Relaxed structures from a DFT study of Ir substituting for Al at the Σ3 (111)[1-10] symmetric tilt grain boundary in CsCl-type IrAl

They can include metastable forms and reference structures, such as a clean host or a free molecule. Learned potentials proposed many of the starting structures, and made any amorphous part.

A periodic cell (Al63Ir65), relaxed in r2SCAN with the first 20 atoms held:
128
Lattice="8.4672 0 0 4.2336 7.3328 0 0 0 28.9184" pbc="T T T"
Al 3.175 0.611 0
Al 7.409 0.611 0
Al 5.292 4.277 0
Al 9.526 4.277 0
Ir 3.175 3.055 1.289
Ir 7.409 3.055 1.289
Ir 5.292 6.722 1.289
Ir 9.526 6.722 1.289
Al 1.058 1.833 1.959
Al 5.292 1.833 1.959
Al 3.175 5.5 1.959
Al 7.409 5.5 1.959
Al 1.058 1.833 26.959
Al 5.292 1.833 26.959
Al 3.175 5.5 26.959
Al 7.409 5.5 26.959
Ir 3.175 3.055 27.63
Ir 7.409 3.055 27.63
Ir 5.292 6.722 27.63
Ir 9.526 6.722 27.63
Ir 3.175 0.612 2.965
Ir 7.409 0.612 2.965
Ir 5.292 4.278 2.965
Ir 9.526 4.277 2.965
Al 3.175 3.056 3.784
Al 7.41 3.056 3.784
Al 5.293 6.723 3.784
Al 9.526 6.722 3.783
Ir 1.059 1.834 4.66
Ir 5.293 1.835 4.653
Ir 3.177 5.5 4.653
Ir 7.409 5.5 4.653
Al 3.176 0.612 5.487
Al 7.41 0.612 5.487
Al 5.293 4.279 5.49
Al 9.527 4.278 5.487
Ir 3.175 3.056 6.369
Ir 7.412 3.056 6.369
Ir 5.294 6.725 6.369
Ir 9.527 6.723 6.36
Al 1.06 1.835 7.25
Al 5.294 1.837 7.221
Al 3.179 5.5 7.221
Al 7.409 5.5 7.221
Ir 3.183 0.609 8.064
Ir 7.405 0.609 8.064
Ir 5.294 4.279 8.075
Ir 9.528 4.286 8.064
Al 3.174 3.055 8.973
Al 7.414 3.055 8.972
Al 5.294 6.727 8.972
Al 9.528 6.724 8.958
Ir 1.06 1.835 9.779
Ir 5.294 1.829 9.776
Ir 7.416 5.505 9.776
Ir 11.639 5.504 9.776
Al 3.153 0.627 10.663
Al 7.435 0.627 10.663
Al 5.294 4.279 10.671
Al 9.528 4.251 10.663
Ir 3.165 3.05 11.482
Ir 7.422 3.05 11.482
Ir 5.293 6.737 11.482
Ir 9.528 6.724 11.461
Al 5.293 1.817 12.444
Al 7.425 5.509 12.443
Al 11.628 5.509 12.444
Ir 3.197 0.598 13.134
Ir 7.387 0.599 13.136
Ir 5.293 4.279 13.136
Ir 9.524 4.304 13.134
Ir 1.064 1.837 14.19
Al 9.53 6.725 14.32
Al 3.314 3.136 14.401
Al 7.281 3.14 14.398
Al 5.301 6.57 14.398
Ir 3.154 0.631 15.734
Ir 7.441 0.63 15.733
Ir 9.532 4.25 15.734
Ir 5.297 4.28 15.801
Al 5.297 1.816 16.403
Al 7.43 5.513 16.402
Al 11.63 5.513 16.403
Al 1.064 1.837 16.611
Ir 9.531 6.725 17.374
Ir 3.183 3.06 17.454
Ir 7.41 3.06 17.454
Ir 5.296 6.72 17.454
Al 3.188 0.609 18.236
Al 7.405 0.609 18.236
Al 9.53 4.29 18.236
Al 5.296 4.28 18.27
Ir 5.296 1.827 19.121
Ir 7.421 5.507 19.121
Ir 11.639 5.506 19.121
Ir 1.062 1.836 19.16
Al 9.529 6.724 19.931
Al 3.18 3.059 19.961
Al 7.411 3.059 19.961
Al 5.295 6.722 19.961
Ir 3.18 0.612 20.842
Ir 7.411 0.612 20.842
Ir 5.295 4.28 20.843
Ir 9.529 4.281 20.842
Al 1.061 1.835 21.71
Al 5.295 1.832 21.69
Al 7.415 5.503 21.69
Al 11.643 5.503 21.69
Ir 3.179 3.058 22.548
Ir 7.41 3.058 22.548
Ir 5.295 6.722 22.548
Ir 9.528 6.723 22.542
Al 3.179 0.612 23.43
Al 7.409 0.612 23.43
Al 5.294 4.279 23.433
Al 9.528 4.281 23.43
Ir 1.06 1.834 24.263
Ir 5.293 1.834 24.259
Ir 3.177 5.5 24.259
Ir 7.41 5.501 24.259
Al 3.177 3.057 25.137
Al 7.41 3.057 25.137
Al 5.293 6.722 25.137
Al 9.527 6.723 25.134
Ir 3.176 0.611 25.951
Ir 7.409 0.611 25.951
Ir 5.292 4.278 25.952
Ir 9.526 4.278 25.951

A periodic cell (Al63Ir65), relaxed in r2SCAN with the first 20 atoms held:
128
Lattice="8.4672 0 0 4.2336 7.3328 0 0 0 28.9184" pbc="T T T"
Al 3.175 0.611 0
Al 7.409 0.611 0
Al 5.292 4.277 0
Al 9.526 4.277 0
Ir 3.175 3.055 1.289
Ir 7.409 3.055 1.289
Ir 5.292 6.722 1.289
Ir 9.526 6.722 1.289
Al 1.058 1.833 1.959
Al 5.292 1.833 1.959
Al 3.175 5.5 1.959
Al 7.409 5.5 1.959
Al 1.058 1.833 26.959
Al 5.292 1.833 26.959
Al 3.175 5.5 26.959
Al 7.409 5.5 26.959
Ir 3.175 3.055 27.63
Ir 7.409 3.055 27.63
Ir 5.292 6.722 27.63
Ir 9.526 6.722 27.63
Ir 3.175 0.611 2.974
Ir 7.409 0.611 2.974
Ir 5.292 4.278 2.974
Ir 9.525 4.278 2.974
Al 3.176 3.056 3.789
Al 7.41 3.056 3.788
Al 5.293 6.722 3.788
Al 9.527 6.722 3.788
Ir 1.059 1.833 4.668
Ir 5.294 1.833 4.668
Ir 3.176 5.5 4.668
Ir 7.41 5.5 4.669
Al 3.177 0.613 5.496
Al 7.411 0.612 5.498
Al 5.293 4.278 5.496
Al 9.528 4.278 5.496
Ir 3.178 3.056 6.386
Ir 7.411 3.055 6.386
Ir 5.294 6.723 6.386
Ir 9.529 6.723 6.386
Al 1.062 1.835 7.239
Al 5.295 1.835 7.238
Al 3.178 5.5 7.238
Al 7.412 5.501 7.238
Ir 3.179 0.615 8.09
Ir 7.412 0.612 8.098
Ir 5.293 4.278 8.09
Ir 9.531 4.278 8.09
Al 3.179 3.057 8.99
Al 7.413 3.058 8.98
Al 5.297 6.723 8.98
Al 9.528 6.723 8.98
Ir 1.064 1.835 9.814
Ir 5.295 1.835 9.814
Ir 3.179 5.5 9.814
Ir 7.413 5.501 9.805
Al 3.179 0.609 10.677
Al 7.413 0.613 10.688
Al 5.3 4.282 10.677
Al 9.526 4.281 10.677
Ir 3.18 3.058 11.545
Ir 7.413 3.071 11.504
Ir 5.308 6.717 11.504
Ir 9.519 6.717 11.502
Al 5.306 1.829 12.516
Al 9.521 1.83 12.515
Al 7.413 5.502 12.55
Al 11.646 5.512 12.516
Ir 3.18 0.635 13.166
Ir 7.413 0.613 13.161
Ir 5.277 4.268 13.166
Ir 9.549 4.269 13.166
Al 7.417 3.043 14.459
Ir 3.18 3.058 14.459
Al 5.286 6.734 14.459
Al 9.547 6.734 14.459
Ir 3.18 0.635 15.753
Ir 7.413 0.614 15.758
Ir 5.278 4.269 15.753
Ir 9.549 4.269 15.752
Al 5.305 1.83 16.403
Al 9.521 1.83 16.404
Al 7.413 5.502 16.369
Al 11.646 5.513 16.403
Ir 3.18 3.059 17.374
Ir 7.413 3.071 17.415
Ir 5.308 6.718 17.415
Ir 9.519 6.718 17.416
Al 3.179 0.609 18.242
Al 7.413 0.614 18.231
Al 5.3 4.282 18.242
Al 9.526 4.282 18.242
Ir 1.063 1.836 19.105
Ir 5.295 1.836 19.105
Ir 3.179 5.501 19.105
Ir 7.412 5.502 19.114
Al 3.179 3.058 19.928
Al 7.412 3.059 19.939
Al 5.297 6.723 19.939
Al 9.528 6.723 19.939
Ir 3.178 0.615 20.829
Ir 7.412 0.613 20.821
Ir 5.293 4.278 20.829
Ir 9.531 4.279 20.829
Al 1.062 1.835 21.68
Al 5.294 1.835 21.68
Al 3.178 5.501 21.68
Al 7.412 5.501 21.68
Ir 3.178 3.057 22.533
Ir 7.411 3.056 22.533
Ir 5.294 6.724 22.533
Ir 9.529 6.724 22.533
Al 3.177 0.613 23.422
Al 7.411 0.612 23.421
Al 5.293 4.278 23.423
Al 9.528 4.278 23.423
Ir 7.41 5.5 24.249
Ir 1.059 1.834 24.25
Ir 5.293 1.834 24.251
Ir 3.176 5.501 24.251
Al 3.176 3.056 25.13
Al 7.41 3.056 25.131
Al 5.293 6.722 25.131
Al 9.527 6.723 25.131
Ir 3.175 0.611 25.945
Ir 7.409 0.611 25.945
Ir 5.292 4.278 25.945
Ir 9.525 4.278 25.945

A slab (Al63Ir65), relaxed in r2SCAN with the first 20 atoms held:
128
Lattice="8.4672 0 0 4.2336 7.3328 0 0 0 40.12" pbc="T T F"
Al 5.289 1.839 17.598
Al 9.523 1.839 17.598
Al 7.406 5.506 17.598
Al 11.639 5.506 17.598
Ir 3.172 3.061 18.259
Ir 7.406 3.061 18.259
Ir 5.289 6.728 18.259
Ir 9.523 6.728 18.259
Al 3.172 0.617 19.563
Al 7.406 0.617 19.563
Al 5.289 4.283 19.563
Al 9.523 4.283 19.563
Ir 3.172 3.061 20.841
Ir 7.406 3.061 20.841
Ir 5.289 6.728 20.841
Ir 9.523 6.728 20.841
Al 5.289 1.839 21.519
Al 9.523 1.839 21.519
Al 7.406 5.506 21.519
Al 11.639 5.506 21.519
Ir 3.172 0.619 6.493
Ir 7.406 0.619 6.493
Ir 5.289 4.285 6.493
Ir 9.523 4.285 6.493
Al 5.289 1.84 7.069
Al 9.523 1.84 7.069
Al 7.406 5.506 7.069
Al 11.639 5.506 7.069
Ir 3.172 3.062 8.054
Ir 7.406 3.062 8.054
Ir 5.289 6.728 8.054
Ir 9.523 6.728 8.054
Al 3.172 0.617 8.881
Al 7.406 0.617 8.881
Al 5.289 4.283 8.881
Al 9.523 4.283 8.881
Ir 5.289 1.839 9.761
Ir 9.523 1.839 9.761
Ir 7.406 5.506 9.761
Ir 11.639 5.506 9.761
Al 3.172 3.061 10.567
Al 7.406 3.061 10.567
Al 5.289 6.727 10.567
Al 9.523 6.727 10.567
Ir 3.172 0.617 11.479
Ir 7.406 0.617 11.479
Ir 5.289 4.283 11.479
Ir 9.523 4.283 11.479
Al 5.289 1.839 12.321
Al 9.523 1.839 12.321
Al 7.406 5.505 12.321
Al 11.639 5.505 12.321
Ir 3.172 3.061 13.176
Ir 7.406 3.061 13.176
Ir 5.289 6.727 13.176
Ir 9.523 6.727 13.175
Al 3.172 0.617 14.061
Al 7.406 0.617 14.061
Al 5.289 4.283 14.061
Al 9.523 4.283 14.061
Ir 5.289 1.839 14.89
Ir 9.523 1.839 14.89
Ir 7.406 5.506 14.89
Ir 11.639 5.506 14.89
Al 3.172 3.061 15.764
Al 7.406 3.061 15.764
Al 5.289 6.728 15.764
Al 9.523 6.728 15.764
Ir 3.172 0.618 16.581
Ir 7.406 0.618 16.581
Ir 5.289 4.284 16.582
Ir 9.523 4.284 16.581
Ir 3.172 0.617 22.522
Ir 7.406 0.617 22.522
Ir 5.289 4.283 22.523
Ir 9.523 4.283 22.521
Al 3.171 3.059 23.339
Al 7.407 3.059 23.339
Al 5.289 6.727 23.339
Al 9.523 6.726 23.338
Ir 5.289 1.838 24.214
Ir 9.523 1.837 24.22
Ir 7.406 5.503 24.213
Ir 11.64 5.503 24.213
Al 3.172 0.615 25.046
Al 7.407 0.615 25.046
Al 5.289 4.28 25.05
Al 9.523 4.28 25.046
Ir 3.169 3.056 25.927
Ir 7.409 3.056 25.927
Ir 5.289 6.728 25.927
Ir 9.523 6.724 25.924
Al 5.289 1.839 26.785
Al 9.523 1.835 26.82
Al 3.175 5.5 26.785
Al 7.403 5.5 26.785
Ir 3.176 0.611 27.631
Ir 7.402 0.611 27.631
Ir 5.289 4.279 27.635
Ir 9.523 4.283 27.631
Al 3.168 3.054 28.51
Al 7.411 3.054 28.51
Al 5.289 6.728 28.51
Al 9.523 6.723 28.512
Ir 5.289 1.838 29.343
Ir 3.176 5.499 29.343
Ir 7.402 5.499 29.343
Ir 9.523 1.834 29.377
Al 3.171 0.613 30.24
Al 7.408 0.613 30.24
Al 9.523 4.277 30.239
Al 5.289 4.278 30.275
Ir 3.162 3.05 31.029
Ir 7.417 3.05 31.029
Ir 5.289 6.734 31.03
Ir 9.523 6.723 31.023
Al 5.289 1.838 32.09
Al 3.175 5.499 32.091
Al 7.403 5.499 32.091
Ir 3.248 0.569 32.711
Ir 7.33 0.569 32.711
Ir 9.523 1.833 32.714
Ir 9.523 4.365 32.71
Ir 5.289 4.279 32.777
Al 3.183 3.063 33.584
Al 7.396 3.063 33.584
Al 5.289 6.709 33.585
Al 9.523 6.721 33.581

A slab (Al63Ir65), relaxed in r2SCAN with the first 20 atoms held:
128
Lattice="8.4672 0 0 4.2336 7.3328 0 0 0 40.12" pbc="T T F"
Al 5.289 1.839 17.598
Al 9.523 1.839 17.598
Al 7.406 5.506 17.598
Al 11.639 5.506 17.598
Ir 3.172 3.061 18.259
Ir 7.406 3.061 18.259
Ir 5.289 6.728 18.259
Ir 9.523 6.728 18.259
Al 3.172 0.617 19.563
Al 7.406 0.617 19.563
Al 5.289 4.283 19.563
Al 9.523 4.283 19.563
Ir 3.172 3.061 20.841
Ir 7.406 3.061 20.841
Ir 5.289 6.728 20.841
Ir 9.523 6.728 20.841
Al 5.289 1.839 21.519
Al 9.523 1.839 21.519
Al 7.406 5.506 21.519
Al 11.639 5.506 21.519
Ir 3.172 0.623 6.494
Ir 7.405 0.623 6.495
Ir 5.288 4.289 6.495
Ir 9.522 4.289 6.495
Al 5.288 1.844 7.07
Al 9.522 1.844 7.07
Al 7.405 5.51 7.07
Al 11.639 5.51 7.07
Ir 3.172 3.065 8.055
Ir 7.405 3.065 8.055
Ir 5.288 6.732 8.055
Ir 9.522 6.732 8.055
Al 3.172 0.62 8.882
Al 7.405 0.62 8.882
Al 5.289 4.287 8.882
Al 9.522 4.287 8.882
Ir 5.289 1.843 9.762
Ir 9.522 1.843 9.762
Ir 7.405 5.509 9.762
Ir 11.639 5.509 9.762
Al 3.172 3.064 10.568
Al 7.405 3.064 10.568
Al 5.289 6.73 10.568
Al 9.522 6.73 10.568
Ir 3.172 0.62 11.48
Ir 7.405 0.62 11.48
Ir 5.289 4.286 11.48
Ir 9.522 4.286 11.48
Al 5.289 1.841 12.322
Al 9.522 1.841 12.322
Al 7.405 5.508 12.322
Al 11.639 5.508 12.322
Ir 3.172 3.063 13.176
Ir 7.405 3.063 13.176
Ir 5.289 6.73 13.176
Ir 9.522 6.73 13.176
Al 3.172 0.619 14.061
Al 7.406 0.619 14.061
Al 5.289 4.285 14.062
Al 9.522 4.285 14.062
Ir 5.289 1.841 14.891
Ir 9.522 1.841 14.891
Ir 7.406 5.507 14.891
Ir 11.639 5.507 14.891
Al 3.172 3.063 15.764
Al 7.406 3.063 15.764
Al 5.289 6.729 15.764
Al 9.523 6.729 15.764
Ir 3.172 0.619 16.582
Ir 7.406 0.619 16.582
Ir 5.289 4.285 16.582
Ir 9.523 4.285 16.582
Ir 3.172 0.616 22.523
Ir 7.406 0.617 22.523
Ir 5.289 4.283 22.523
Ir 9.522 4.283 22.523
Al 3.172 3.059 23.34
Al 7.405 3.059 23.338
Al 5.288 6.726 23.338
Al 9.522 6.726 23.338
Ir 5.289 1.837 24.216
Ir 9.522 1.837 24.216
Ir 7.405 5.504 24.218
Ir 11.639 5.504 24.216
Al 3.171 0.615 25.046
Al 7.405 0.614 25.049
Al 5.287 4.28 25.046
Al 9.523 4.28 25.046
Ir 3.171 3.058 25.931
Ir 7.405 3.057 25.928
Ir 5.288 6.724 25.928
Ir 9.522 6.724 25.928
Al 5.288 1.835 26.79
Al 9.522 1.835 26.79
Al 7.405 5.501 26.79
Al 11.638 5.501 26.791
Ir 3.171 0.615 27.636
Ir 7.405 0.612 27.642
Ir 5.285 4.277 27.636
Ir 9.524 4.277 27.636
Al 3.171 3.056 28.521
Al 7.405 3.056 28.508
Al 5.288 6.722 28.509
Al 9.521 6.722 28.509
Ir 7.405 5.5 29.345
Ir 5.296 1.828 29.358
Ir 9.513 1.828 29.358
Ir 11.638 5.51 29.359
Al 3.171 0.61 30.244
Al 5.289 4.278 30.243
Al 9.52 4.278 30.243
Al 7.405 0.611 30.278
Ir 3.171 3.055 31.043
Ir 7.404 3.077 31.03
Ir 5.308 6.71 31.032
Ir 9.501 6.71 31.032
Al 5.289 1.832 32.122
Al 9.52 1.832 32.122
Al 11.638 5.502 32.124
Al 7.404 5.498 32.212
Ir 3.171 0.636 32.74
Ir 5.264 4.264 32.738
Ir 9.544 4.264 32.738
Ir 7.404 0.612 32.778
Al 7.404 3.042 33.595
Al 5.277 6.726 33.597
Al 9.532 6.726 33.597
Ir 3.171 3.051 33.724
